Relaxed structures from a DFT study of H2O adsorbed on Ni-terminated δ-Ni2Si(100) (axes b < a < c)

They can include metastable forms and reference structures, such as a clean host or a free molecule. Learned potentials proposed many of the starting structures, and made any amorphous part.

A slab (H2Ni48OSi24), relaxed in rev-vdW-DF2 with the first 32 atoms held:
75
Lattice="10.2355 0 0 -0.551 10.2207 0 0 0 22.5" pbc="T T F"
Ni 0.311 1.679 6
Ni 7.85 4.234 6
Ni 5.154 6.789 6
Ni 2.457 9.344 6
Ni 4.737 0.949 6.646
Ni 2.041 3.504 6.646
Ni 9.58 6.059 6.646
Ni 6.883 8.614 6.646
Si 9.008 0.055 6.872
Si 6.311 2.61 6.872
Si 3.615 5.165 6.872
Si 0.918 7.72 6.872
Si 2.542 1.332 7.232
Si -0.155 3.887 7.232
Si 7.384 6.443 7.232
Si 4.687 8.998 7.232
Ni 8.507 2.226 7.459
Ni 5.81 4.782 7.459
Ni 3.114 7.337 7.459
Ni 0.417 9.892 7.459
Ni 6.777 0.401 8.104
Ni 4.081 2.956 8.104
Ni 1.384 5.511 8.104
Ni 8.923 8.067 8.104
Ni 0.762 2.154 8.508
Ni 8.3 4.709 8.508
Ni 5.604 7.264 8.508
Ni 2.907 9.819 8.508
Ni 9.268 0.329 9.154
Ni 6.571 2.884 9.154
Ni 3.874 5.439 9.154
Ni 1.178 7.994 9.154
Si 5 1.219 9.332
Si 2.298 3.781 9.332
Si 9.838 6.335 9.347
Si 7.144 8.886 9.348
Si 8.735 2.466 9.786
Si 6.031 5.016 9.789
Si 3.339 7.576 9.787
Si 0.641 10.129 9.791
Ni 2.776 1.58 9.908
Ni 0.079 4.136 9.925
Ni 7.615 6.686 9.93
Ni 4.922 9.242 9.929
Ni 7.203 0.838 10.528
Ni 1.798 5.956 10.536
Ni 9.34 8.507 10.538
Ni 4.486 3.383 10.584
Ni 0.348 1.721 11.046
Ni 7.892 4.272 11.039
Ni 5.191 6.833 11.042
Ni 2.492 9.382 11.045
Ni 4.706 0.923 11.559
Ni 2.025 3.48 11.559
Ni 9.557 6.035 11.578
Ni 6.861 8.59 11.579
Si 2.522 1.321 12.223
Ni 8.479 2.195 12.22
Si 6.241 2.541 12.205
Ni 5.791 4.761 12.206
Ni 3.085 7.305 12.215
Ni 0.387 9.863 12.217
Si -0.167 3.865 12.253
Si 3.55 5.089 12.256
Si 7.37 6.427 12.263
Si 0.848 7.647 12.284
Si 4.667 8.981 12.261
Si 8.386 10.2 12.292
Ni 6.73 0.369 12.881
Ni 1.349 5.467 12.892
Ni 8.886 8.026 12.905
Ni 4.045 2.923 12.973
O 4.216 2.694 15.033
H 4.514 1.774 15.162
H 4.965 3.25 15.316

A slab (H2Ni48OSi24), relaxed in rev-vdW-DF2 with the first 32 atoms held:
75
Lattice="10.2355 0 0 -0.551 10.2207 0 0 0 22.5" pbc="T T F"
Ni 0.311 1.679 6
Ni 7.85 4.234 6
Ni 5.154 6.789 6
Ni 2.457 9.344 6
Ni 4.737 0.949 6.646
Ni 2.041 3.504 6.646
Ni 9.58 6.059 6.646
Ni 6.883 8.614 6.646
Si 9.008 0.055 6.872
Si 6.311 2.61 6.872
Si 3.615 5.165 6.872
Si 0.918 7.72 6.872
Si 2.542 1.332 7.232
Si -0.155 3.887 7.232
Si 7.384 6.443 7.232
Si 4.687 8.998 7.232
Ni 8.507 2.226 7.459
Ni 5.81 4.782 7.459
Ni 3.114 7.337 7.459
Ni 0.417 9.892 7.459
Ni 6.777 0.401 8.104
Ni 4.081 2.956 8.104
Ni 1.384 5.511 8.104
Ni 8.923 8.067 8.104
Ni 0.762 2.154 8.508
Ni 8.3 4.709 8.508
Ni 5.604 7.264 8.508
Ni 2.907 9.819 8.508
Ni 9.268 0.329 9.154
Ni 6.571 2.884 9.154
Ni 3.874 5.439 9.154
Ni 1.178 7.994 9.154
Si 5 1.22 9.331
Si 2.296 3.78 9.332
Si 9.837 6.334 9.348
Si 7.144 8.887 9.347
Si 8.734 2.465 9.787
Si 6.033 5.015 9.788
Si 3.34 7.578 9.786
Si 0.642 10.128 9.791
Ni 2.776 1.58 9.908
Ni 0.077 4.135 9.929
Ni 7.615 6.687 9.93
Ni 4.923 9.245 9.925
Ni 7.2 0.839 10.536
Ni 1.798 5.96 10.529
Ni 9.341 8.507 10.538
Ni 4.485 3.384 10.584
Ni 0.348 1.716 11.045
Ni 7.892 4.273 11.042
Ni 5.19 6.833 11.039
Ni 2.497 9.383 11.046
Ni 4.714 0.931 11.559
Ni 2.018 3.472 11.559
Ni 9.557 6.036 11.579
Ni 6.86 8.59 11.578
Si 2.533 1.312 12.225
Ni 8.478 2.196 12.215
Ni 5.791 4.762 12.206
Si 3.55 5.091 12.206
Ni 3.084 7.307 12.22
Ni 0.39 9.861 12.217
Si 6.24 2.541 12.252
Si -0.17 3.866 12.261
Si 7.37 6.428 12.263
Si 0.847 7.645 12.292
Si 4.666 8.985 12.253
Si 8.388 10.201 12.285
Ni 6.735 0.365 12.891
Ni 1.355 5.463 12.881
Ni 8.884 8.027 12.905
Ni 4.051 2.919 12.972
O 3.846 3.076 15.036
H 2.917 3.335 15.185
H 4.377 3.847 15.311
